Relaxed surfaces of Na7BiS2 (I41md)

Miller indices refer to the conventional cell with roughly a = 9.0 Å, c = 12.3 Å. A slab's termination, or an adsorbate's site, needn't be the most stable one. Unless it was free, the lattice is the bulk crystal's, which may come from another functional.

A (101) slab (4 Bi, 28 Na and 8 S atoms), relaxed in r2SCAN+rVV10 with the first 17 atoms held:
40
Lattice="8.8221 0 0 4.2468 7.7326 0 0 0 28.6173" pbc="T T F"
Na 6.608 0.698 11.842
Na 3.793 5.457 11.842
Bi 9.247 5.471 11.948
S 4.961 2.936 12.967
Na 3.957 0.453 13.736
Na 2.302 3.25 13.736
Bi 0.589 0.349 13.759
Na 7.592 2.875 13.964
Na 6.175 5.27 13.964
Na 10.586 6.264 14.653
Na 4.821 2.852 15.723
S 7.126 4.216 16.393
S 5.126 0.282 16.491
Na 9.529 2.426 16.465
S 2.715 4.357 16.491
Na 6.713 7.184 16.465
Na 12.003 7.102 16.896
Na 4.921 2.911 7.773
Na 0.192 0.113 8.379
S 2.549 1.508 8.982
Na 10.945 4.337 9.219
Na 9.071 7.506 9.219
S 6.862 1.594 9.253
S 4.701 5.247 9.253
Na 6.986 4.134 10.201
Na 4.417 2.614 10.494
Na 9.369 2.154 10.92
Na 6.398 7.175 10.92
Na 9.241 5.468 17.664
Na 6.784 2.116 18.171
Na 5.12 4.928 18.171
Bi 0.749 0.443 19.195
Na 4.072 0.53 19.152
Na 2.425 3.314 19.152
S 9.611 5.687 20.373
Bi 5.284 3.127 20.776
Na 8.528 3.179 20.91
Na 6.892 5.945 20.91
Na 6.467 0.359 21.117
Na 3.428 5.496 21.117

A (100) slab (6 Bi, 42 Na and 12 S atoms), relaxed in r2SCAN+rVV10 with the first 22 atoms held:
60
Lattice="8.9848 0 0 0 12.2418 0 0 0 28.0555" pbc="T T F"
S 0 4.478 11.661
S 4.492 10.599 11.902
Na 1.625 6.649 12.3
Na 7.36 6.649 12.3
Na 2.765 3.589 12.403
Na 6.22 3.589 12.403
Na 0 0.207 12.636
Na 4.492 0.12 14.028
S 2.125 1.417 14.028
S 6.859 1.417 14.028
Na 0 3.18 14.028
Bi 4.492 5.982 14.028
Bi 0 9.042 14.028
Na 3.101 9.389 14.028
Na 5.884 9.389 14.028
Na 0 0.207 15.419
Na 2.765 3.589 15.653
Na 6.22 3.589 15.653
Na 1.625 6.649 15.755
Na 7.36 6.649 15.755
S 4.492 10.599 16.153
S 0 4.478 16.395
S 0 4.04 7.44
Na 1.732 2.017 7.907
Na 7.253 2.017 7.907
Na 4.492 5.882 8.007
Na 1.754 9.736 8.062
Na 7.231 9.736 8.062
Na 0 6.609 8.199
S 2.388 7.441 9.388
S 6.596 7.441 9.388
Bi 0 11.852 9.406
Na 1.648 4.551 9.525
Na 7.337 4.551 9.525
Bi 4.492 3.001 9.632
Na 4.492 8.96 9.89
Na 4.492 6.1 10.887
Na 2.858 0.593 11.118
Na 6.127 0.593 11.118
Na 1.685 9.67 11.204
Na 7.3 9.67 11.204
Na 2.858 0.593 16.937
Na 6.127 0.593 16.937
Na 1.685 9.67 16.852
Na 7.3 9.67 16.852
Na 4.492 6.1 17.168
Na 4.492 8.96 18.165
Bi 4.492 3.001 18.424
Na 1.648 4.551 18.531
Na 7.337 4.551 18.531
Bi 0 11.852 18.65
S 2.388 7.441 18.667
S 6.596 7.441 18.667
Na 0 6.609 19.857
Na 4.492 5.882 20.049
Na 1.754 9.736 19.993
Na 7.231 9.736 19.993
Na 1.732 2.017 20.149
Na 7.253 2.017 20.149
S 0 4.04 20.615

A (101) slab (8 Bi, 56 Na and 16 S atoms), relaxed in r2SCAN+rVV10 with the first 36 atoms held:
80
Lattice="8.8221 0 0 0.3285 15.4653 0 0 0 29.3065" pbc="T T F"
Na 8.368 2.276 11.842
Na 2.362 7.035 11.842
Na 4.121 10.009 11.842
Na 6.937 14.768 11.842
Bi 5.001 2.261 11.948
Bi 0.754 9.994 11.948
S 0.715 4.797 12.967
S 5.29 12.53 12.967
Na 6.877 4.482 13.736
Na 8.532 7.279 13.736
Na 2.63 12.215 13.736
Na 4.285 15.012 13.736
Bi 5.165 7.384 13.759
Bi 0.918 15.116 13.759
Na 1.928 2.462 13.964
Na 3.345 4.857 13.964
Na 6.503 10.195 13.964
Na 7.92 12.59 13.964
Na 6.339 1.469 14.653
Na 2.092 9.202 14.653
Na 0.574 4.88 15.723
Na 5.149 12.613 15.723
S 2.879 3.516 16.393
S 7.455 11.249 16.393
Na 2.466 0.548 16.465
S 7.29 3.376 16.491
Na 5.282 5.307 16.465
S 0.879 7.45 16.491
Na 7.042 8.281 16.465
S 3.043 11.108 16.491
Na 1.035 13.04 16.465
S 5.454 15.183 16.491
Na 7.756 0.631 16.896
Na 3.509 8.363 16.896
Na 4.985 2.27 17.534
Na 0.738 10.003 17.534
Na 0.677 4.804 7.76
Na 4.876 7.511 8.35
Na 0.685 15.304 8.425
Na 2.851 11.245 8.926
Na 5.247 15.291 8.893
S 7.218 6.145 9.037
Na 6.765 3.316 9.244
S 2.932 13.94 9.223
S 0.519 2.462 9.261
S 2.696 6.073 9.262
Na 0.675 7.911 9.259
S 5.175 9.966 9.385
S 7.456 13.87 9.389
Na 7.56 11.204 9.471
Na 2.909 3.468 9.945
Na 5.113 12.641 10.279
Na 0.325 5.017 10.465
Na 5.152 5.558 10.9
Na 6.796 8.333 10.916
Na 0.894 13.202 10.916
Na 2.256 0.515 10.958
Na 0.852 2.808 18.069
Na 2.449 5.611 18.082
Na 5.369 10.605 18.172
Na 7.076 13.423 18.161
Na 6.979 4.359 19.034
Na 8.682 7.317 19.074
Na 2.696 12.121 19.089
Na 4.438 14.992 19.073
Bi 1.133 15.025 19.159
Bi 5.379 7.215 19.35
S 5.141 2.005 20.404
S 1.018 9.946 20.403
Na 7.843 1.752 20.668
Na 2.418 1.768 20.833
Na 4.066 4.486 20.774
Bi 0.899 4.65 20.767
Na 2.475 7.623 20.808
Na 7.093 9.736 20.849
Bi 5.509 12.42 20.817
Na 8.706 12.563 20.863
Na 7.267 6.094 21.822
Na 3.203 10.757 21.844
Na 5.726 15.213 21.927

A (112) slab (6 Bi, 42 Na and 12 S atoms), relaxed in r2SCAN+rVV10 with the first 20 atoms held:
60
Lattice="8.8221 0 0 0 12.7064 0 0 0 27.3127" pbc="T T F"
Na 6.339 4.16 11.818
Na 1.928 5.369 11.818
S 5.126 1.674 12.329
S 0.715 7.856 12.329
Na 2.362 10.336 12.681
Na 6.773 11.9 12.681
Na 2.466 2.371 12.782
Na 6.877 7.159 12.782
Na 7.756 2.193 13.183
Na 3.345 7.337 13.183
Na 4.121 0.073 14.376
S 7.29 4.679 14.415
S 2.879 4.85 14.415
Na 8.532 9.457 14.376
Bi 0.754 0 14.455
Bi 5.165 9.53 14.455
Na 4.985 3.177 14.641
Na 0.574 6.353 14.641
Na 0.871 3.249 15.495
Na 5.282 6.281 15.495
Na 0.284 10.532 7.836
Na 4.695 11.705 7.836
S 4.758 1.688 8.033
S 0.347 7.842 8.033
Na 6.296 4.01 8.096
Na 1.885 5.52 8.096
Na 2.137 1.223 8.229
Na 6.548 8.307 8.229
Na 7 1.113 9.383
Na 2.589 8.417 9.383
S 6.781 11.051 9.533
S 2.37 11.185 9.533
Bi 0.451 3.177 10.031
Na 3.85 3.236 10.049
Na 8.261 6.293 10.049
Bi 4.862 6.353 10.031
Na 4.403 0.013 10.434
Na 8.814 9.517 10.434
Na 0.833 0.119 11.129
Na 5.244 9.411 11.129
S 5.149 1.505 16.865
S 0.738 8.025 16.865
Na 0.886 10.824 16.961
Na 5.297 11.412 16.961
Na 7.762 0.782 17.099
Na 3.351 8.748 17.099
Na 6.762 3.845 17.184
Na 2.351 5.684 17.184
Na 2.584 0.894 17.274
Na 6.995 8.635 17.274
Bi 0.728 3.033 18.649
Bi 5.139 6.497 18.649
S 3.029 11.143 18.819
S 7.44 11.093 18.819
Na 3.854 3.591 18.868
Na 8.265 5.939 18.868
Na 5.295 0.173 19.353
Na 0.884 9.357 19.353
Na 0.747 0.077 19.817
Na 5.158 9.452 19.817

A (110) slab (4 Bi, 28 Na and 8 S atoms), relaxed in r2SCAN+rVV10 with the first 14 atoms held:
40
Lattice="8.8221 0 0 -0.3285 8.8159 0 0 0 26.793" pbc="T T F"
S 6.469 4.548 11.283
S 2.058 4.548 11.454
Na 1.107 7.145 11.973
Na 1.705 1.874 12.151
Na 4.461 3.468 12.885
Bi 4.508 0.1 12.957
Na 7.875 0.179 13.03
Na 8.575 4.322 12.957
Na 6.056 6.181 13.763
Na 2.524 5.78 13.941
S -0.107 6.634 14.46
S 0.058 2.226 14.631
Na 2.688 1.372 15.15
Na 6.22 1.773 15.328
Na 5.054 4.615 7.063
Na 2.213 1.251 7.564
Na 6.217 0.139 7.667
S 4.598 2.253 8.165
S 4.224 6.837 8.231
Na 1.697 6.406 9.04
Bi 0.13 0.242 9.673
Na 4.176 4.46 9.844
Na 3.675 0.145 9.889
Na -0.088 3.529 10.007
Na 6.115 7.011 10.327
Na 6.155 1.921 10.547
Na 7.777 4.494 16.071
Na 8.417 8.762 16.147
Bi 4.379 4.444 16.274
Na 4.312 7.812 16.346
Na 1.442 6.358 16.773
Na 1.351 2.793 17.269
S 2.323 0.135 17.538
S 6.668 0.201 17.909
Na 4.378 1.633 18.225
Na 6.323 6.285 18.296
Na 7.383 2.402 19.247
Bi 0.07 4.927 19.25
Na 3.062 5.167 19.218
Na 0.076 8.074 19.262
